Relaxed structures: F-43m CuCl(110) on I-42d CuGaS2(101)

3 cells of CuCl(110) on 2 of CuGaS2(101), with [001] along [010]; the film is strained by +3.8% and −0.4% in the plane and −1.7% along its normal. The learned potential PET-MAD placed the film on the substrate, for up to three pairs of terminations. DFT then relaxed up to 6 Å on each side of the interface, with the rest of the substrate held and the rest of the film rigid, and the same atoms of each slab alone.

The interface (36 Cl, 56 Cu, 20 Ga and 40 S atoms), relaxed in r2SCAN+rVV10:
152
Lattice="5.3055 0 0 0 11.7306 0 0 0 60.48" pbc="T T F"
S 3.98 5.031 7.571
S 1.327 10.896 7.571
S 1.266 2.735 8.558
S 3.919 8.601 8.558
Ga 2.272 0.771 8.696
Ga 4.925 6.636 8.696
Ga 2.645 4.394 9.25
Ga 5.298 10.259 9.25
S 4.054 0.371 9.979
S 1.401 6.236 9.979
Cu 0.099 2.175 10.439
Cu 2.752 8.04 10.439
S 3.967 3.873 11.08
S 1.314 9.738 11.08
Cu 5.272 5.646 11.661
Cu 2.62 11.511 11.661
S 1.327 1.569 12.273
S 3.98 7.435 12.273
Ga 2.653 3.332 12.862
Ga 0 9.197 12.862
S 1.324 5.098 13.454
S 3.977 10.964 13.454
Ga 0 0.999 14.045
Ga 2.653 6.865 14.045
S 3.979 2.767 14.639
S 1.326 8.632 14.639
Cu 0 4.532 15.228
Cu 2.653 10.397 15.228
S 1.329 0.433 15.82
S 3.982 6.298 15.82
Cu 2.653 2.199 16.411
Cu 0 8.065 16.411
S 1.326 3.964 17.001
S 3.979 9.83 17.001
Ga 2.653 5.732 17.594
Ga 0 11.597 17.594
S 3.977 1.633 18.186
S 1.324 7.498 18.186
Ga 0 3.399 18.777
Ga 2.653 9.264 18.777
S 3.979 5.166 19.371
S 1.326 11.032 19.371
Cu 2.653 1.066 19.96
Cu 0 6.931 19.96
S 1.329 2.832 20.552
S 3.982 8.698 20.552
Cu 2.653 4.599 21.143
Cu 0 10.464 21.143
S 3.979 0.499 21.733
S 1.326 6.364 21.733
Ga 0 2.266 22.326
Ga 2.653 8.131 22.326
S 3.977 4.032 22.918
S 1.324 9.898 22.918
Ga 0 5.798 23.509
Ga 2.653 11.664 23.509
S 1.326 1.701 24.103
S 3.979 7.566 24.103
Cu 2.653 3.466 24.692
Cu 0 9.331 24.692
S 1.346 5.248 25.275
S 3.972 11.083 25.287
Cu 5.295 1.113 25.857
Cu 2.674 7.011 25.898
S 3.998 2.909 26.418
S 1.324 8.751 26.496
Ga 5.303 4.68 27.025
Ga 2.664 10.495 27.081
S 1.345 0.572 27.6
S 4.021 6.455 27.665
Ga 2.685 2.351 28.206
Ga 0.094 8.184 28.364
S 1.365 4.143 28.799
S 4.054 10.002 28.858
Cu 5.032 0.33 29.068
Cu 2.458 6.097 29.171
Cu 5.201 2.94 29.797
S 3.55 1.61 30.132
S 1.194 7.554 30.239
Cu 2.901 8.876 30.316
Cu 4.261 2.669 32.11
Cl 4.25 4.928 32.068
Cu 0.337 7.064 32.23
Cl 3.897 8.633 32.434
Cl 4.783 0.489 32.737
Cu 0.117 9.983 33.287
Cl 1.565 6.324 34.004
Cu 3.532 4.101 34.069
Cu 3.458 1.547 34.235
Cl 1.622 2.802 34.191
Cu 1.98 8.486 34.17
Cl 1.95 10.725 34.335
Cu 5.254 2.748 35.837
Cu 0.467 7.072 35.826
Cu 0.492 9.825 35.83
Cl 4.029 8.487 35.99
Cl 4.275 4.811 36.096
Cl 4.333 0.683 36.205
Cu 2.715 0.739 37.857
Cl 1.471 2.693 37.86
Cu 2.715 4.649 37.857
Cl 1.471 6.603 37.86
Cu 2.715 8.559 37.857
Cl 1.471 10.513 37.86
Cl 4.124 0.738 39.712
Cu 0.062 2.694 39.709
Cl 4.124 4.648 39.712
Cu 0.062 6.604 39.709
Cl 4.124 8.558 39.712
Cu 0.062 10.514 39.709
Cu 2.715 0.739 41.561
Cl 1.471 2.693 41.564
Cu 2.715 4.649 41.561
Cl 1.471 6.603 41.564
Cu 2.715 8.559 41.561
Cl 1.471 10.513 41.564
Cl 4.124 0.738 43.417
Cu 0.062 2.694 43.414
Cl 4.124 4.648 43.417
Cu 0.062 6.604 43.414
Cl 4.124 8.558 43.417
Cu 0.062 10.514 43.414
Cu 2.715 0.739 45.266
Cl 1.471 2.693 45.269
Cu 2.715 4.649 45.266
Cl 1.471 6.603 45.269
Cu 2.715 8.559 45.266
Cl 1.471 10.513 45.269
Cl 4.124 0.738 47.121
Cu 0.062 2.694 47.118
Cl 4.124 4.648 47.121
Cu 0.062 6.604 47.118
Cl 4.124 8.558 47.121
Cu 0.062 10.514 47.118
Cl 1.667 2.698 48.791
Cl 1.667 6.608 48.791
Cl 1.667 10.518 48.791
Cu 2.843 0.727 49.316
Cu 2.843 4.637 49.316
Cu 2.843 8.547 49.316
Cl 4.547 0.81 50.803
Cl 4.547 4.721 50.803
Cl 4.547 8.631 50.803
Cu 0.897 2.81 50.892
Cu 0.897 6.721 50.892
Cu 0.897 10.631 50.892
Cu 2.482 0.809 51.853
Cu 2.482 4.719 51.853
Cu 2.482 8.629 51.853
Cl 1.836 2.759 52.888
Cl 1.836 6.67 52.888
Cl 1.836 10.58 52.888

The strained slab of F-43m CuCl(110) alone (36 Cl and 36 Cu atoms), relaxed in r2SCAN+rVV10:
72
Lattice="5.3055 0 0 0 11.7306 0 0 0 34.56" pbc="T T F"
Cl 4.496 4.872 6.905
Cl 4.482 8.732 6.858
Cl 4.568 0.857 7.142
Cu 5.112 2.94 7.924
Cu 5.202 6.84 7.919
Cu 0.019 10.552 7.918
Cu 3.61 5.071 8.931
Cu 3.634 8.85 8.912
Cu 3.381 1.403 8.982
Cl 1.926 6.84 8.983
Cl 1.984 10.694 9.017
Cl 1.831 3.052 9.051
Cu 0.138 2.599 10.523
Cu 0.241 6.547 10.477
Cu 0.299 10.405 10.501
Cl 4.328 0.669 10.956
Cl 4.338 4.66 11.008
Cl 4.346 8.54 11.009
Cu 2.738 0.717 12.665
Cl 1.495 2.672 12.668
Cu 2.738 4.628 12.665
Cl 1.495 6.582 12.668
Cu 2.738 8.538 12.665
Cl 1.495 10.492 12.668
Cl 4.147 0.717 14.521
Cu 0.085 2.672 14.517
Cl 4.147 4.627 14.521
Cu 0.085 6.583 14.517
Cl 4.147 8.537 14.521
Cu 0.085 10.493 14.517
Cu 2.738 0.717 16.37
Cl 1.495 2.672 16.373
Cu 2.738 4.628 16.37
Cl 1.495 6.582 16.373
Cu 2.738 8.538 16.37
Cl 1.495 10.492 16.373
Cl 4.147 0.717 18.225
Cu 0.085 2.672 18.222
Cl 4.147 4.627 18.225
Cu 0.085 6.583 18.222
Cl 4.147 8.537 18.225
Cu 0.085 10.493 18.222
Cu 2.738 0.717 20.074
Cl 1.495 2.672 20.077
Cu 2.738 4.628 20.074
Cl 1.495 6.582 20.077
Cu 2.738 8.538 20.074
Cl 1.495 10.492 20.077
Cl 4.147 0.717 21.929
Cu 0.085 2.672 21.926
Cl 4.147 4.627 21.929
Cu 0.085 6.583 21.926
Cl 4.147 8.537 21.929
Cu 0.085 10.493 21.926
Cl 1.69 2.677 23.599
Cl 1.69 6.587 23.599
Cl 1.69 10.497 23.599
Cu 2.866 0.705 24.124
Cu 2.866 4.616 24.124
Cu 2.866 8.526 24.124
Cl 4.571 0.789 25.612
Cl 4.571 4.699 25.612
Cl 4.571 8.61 25.612
Cu 0.92 2.789 25.7
Cu 0.92 6.699 25.7
Cu 0.92 10.61 25.7
Cu 2.506 0.787 26.661
Cu 2.506 4.698 26.661
Cu 2.506 8.608 26.661
Cl 1.859 2.738 27.696
Cl 1.859 6.648 27.696
Cl 1.859 10.559 27.696

The interface (36 Cl, 56 Cu, 20 Ga and 40 S atoms), relaxed in r2SCAN+rVV10:
152
Lattice="5.3055 0 0 0 11.7306 0 0 0 60.48" pbc="T T F"
S 3.659 1.563 7.721
S 1.006 7.428 7.721
Cu 5.232 0.267 8.275
Cu 2.58 6.132 8.275
Cu 5.001 2.854 8.927
Cu 2.348 8.719 8.927
S 4.074 4.95 9.227
S 1.421 10.816 9.227
Ga 2.738 0.956 9.678
Ga 0.085 6.821 9.678
S 1.361 2.685 10.384
S 4.013 8.55 10.384
Ga 2.645 4.486 10.973
Ga 5.298 10.351 10.973
S 3.971 0.38 11.557
S 1.318 6.245 11.557
Cu 0.001 2.138 12.135
Cu 2.654 8.004 12.135
S 3.982 3.899 12.734
S 1.329 9.764 12.734
Cu 0 5.665 13.325
Cu 2.653 11.53 13.325
S 1.326 1.565 13.915
S 3.979 7.43 13.915
Ga 2.653 3.332 14.508
Ga 0 9.197 14.508
S 1.324 5.098 15.1
S 3.977 10.964 15.1
Ga 0 0.999 15.691
Ga 2.653 6.865 15.691
S 3.979 2.767 16.285
S 1.326 8.632 16.285
Cu 0 4.532 16.874
Cu 2.653 10.397 16.874
S 1.329 0.433 17.466
S 3.982 6.298 17.466
Cu 2.653 2.199 18.057
Cu 0 8.065 18.057
S 1.326 3.964 18.647
S 3.979 9.83 18.647
Ga 2.653 5.732 19.24
Ga 0 11.597 19.24
S 3.977 1.633 19.832
S 1.324 7.498 19.832
Ga 0 3.399 20.423
Ga 2.653 9.264 20.423
S 3.979 5.166 21.017
S 1.326 11.032 21.017
Cu 2.653 1.066 21.606
Cu 0 6.931 21.606
S 1.329 2.832 22.198
S 3.982 8.698 22.198
Cu 2.653 4.599 22.789
Cu 0 10.464 22.789
S 3.979 0.499 23.378
S 1.326 6.364 23.378
Ga 0 2.266 23.972
Ga 2.653 8.131 23.972
S 3.977 4.032 24.564
S 1.324 9.898 24.564
Ga 0.018 5.782 25.155
Ga 2.648 11.673 25.151
S 4 7.552 25.739
S 1.312 1.697 25.756
Cu 2.653 3.455 26.344
Cu 0.009 9.334 26.368
S 1.316 5.217 26.945
S 3.966 11.103 26.915
Cu 0.007 1.117 27.548
Cu 2.753 6.903 27.55
S 1.482 8.742 28.02
S 3.943 2.867 28.135
Ga 5.259 4.649 28.712
Ga 2.622 10.646 28.736
Ga 5.018 8.304 29.274
S 1.236 0.552 29.376
S 3.947 6.39 29.429
Ga 2.491 2.348 29.833
S 4.269 10.136 30.235
S 1.286 4.146 30.455
Cl 3.564 1.583 31.775
Cu 0.044 3.655 32.152
Cl 2.212 8.302 32.285
Cu 4.033 9.621 32.425
Cl 3.469 4.932 32.577
Cu 3.918 7.146 33.163
Cu 2.569 1.684 33.779
Cl 0.051 10.831 33.783
Cu 0.536 8.645 34.029
Cu 2.026 4.151 34.073
Cl 0.371 2.658 34.215
Cl 0.453 6.403 34.336
Cu 4.241 7.371 35.71
Cu 4.42 10.114 35.708
Cu 3.808 2.834 35.789
Cl 2.563 8.816 35.836
Cl 2.819 0.78 35.862
Cl 2.936 4.911 36.099
Cu 1.291 0.942 37.722
Cl 0.047 2.896 37.725
Cu 1.291 4.852 37.722
Cl 0.047 6.806 37.725
Cu 1.291 8.762 37.722
Cl 0.047 10.716 37.725
Cl 2.7 0.941 39.577
Cu 3.943 2.897 39.574
Cl 2.7 4.851 39.577
Cu 3.943 6.807 39.574
Cl 2.7 8.761 39.577
Cu 3.943 10.717 39.574
Cu 1.291 0.942 41.427
Cl 0.047 2.896 41.43
Cu 1.291 4.852 41.427
Cl 0.047 6.806 41.43
Cu 1.291 8.762 41.427
Cl 0.047 10.716 41.43
Cl 2.7 0.941 43.282
Cu 3.943 2.897 43.279
Cl 2.7 4.851 43.282
Cu 3.943 6.807 43.279
Cl 2.7 8.761 43.282
Cu 3.943 10.717 43.279
Cu 1.291 0.942 45.131
Cl 0.047 2.896 45.134
Cu 1.291 4.852 45.131
Cl 0.047 6.806 45.134
Cu 1.291 8.762 45.131
Cl 0.047 10.716 45.134
Cl 2.7 0.941 46.986
Cu 3.943 2.897 46.983
Cl 2.7 4.851 46.986
Cu 3.943 6.807 46.983
Cl 2.7 8.761 46.986
Cu 3.943 10.717 46.983
Cl 0.242 2.901 48.656
Cl 0.242 6.811 48.656
Cl 0.242 10.721 48.656
Cu 1.419 0.93 49.181
Cu 1.419 4.84 49.181
Cu 1.419 8.75 49.181
Cl 3.123 1.013 50.669
Cl 3.123 4.924 50.669
Cl 3.123 8.834 50.669
Cu 4.778 3.013 50.757
Cu 4.778 6.924 50.757
Cu 4.778 10.834 50.757
Cu 1.058 1.012 51.718
Cu 1.058 4.922 51.718
Cu 1.058 8.832 51.718
Cl 0.412 2.962 52.753
Cl 0.412 6.873 52.753
Cl 0.412 10.783 52.753
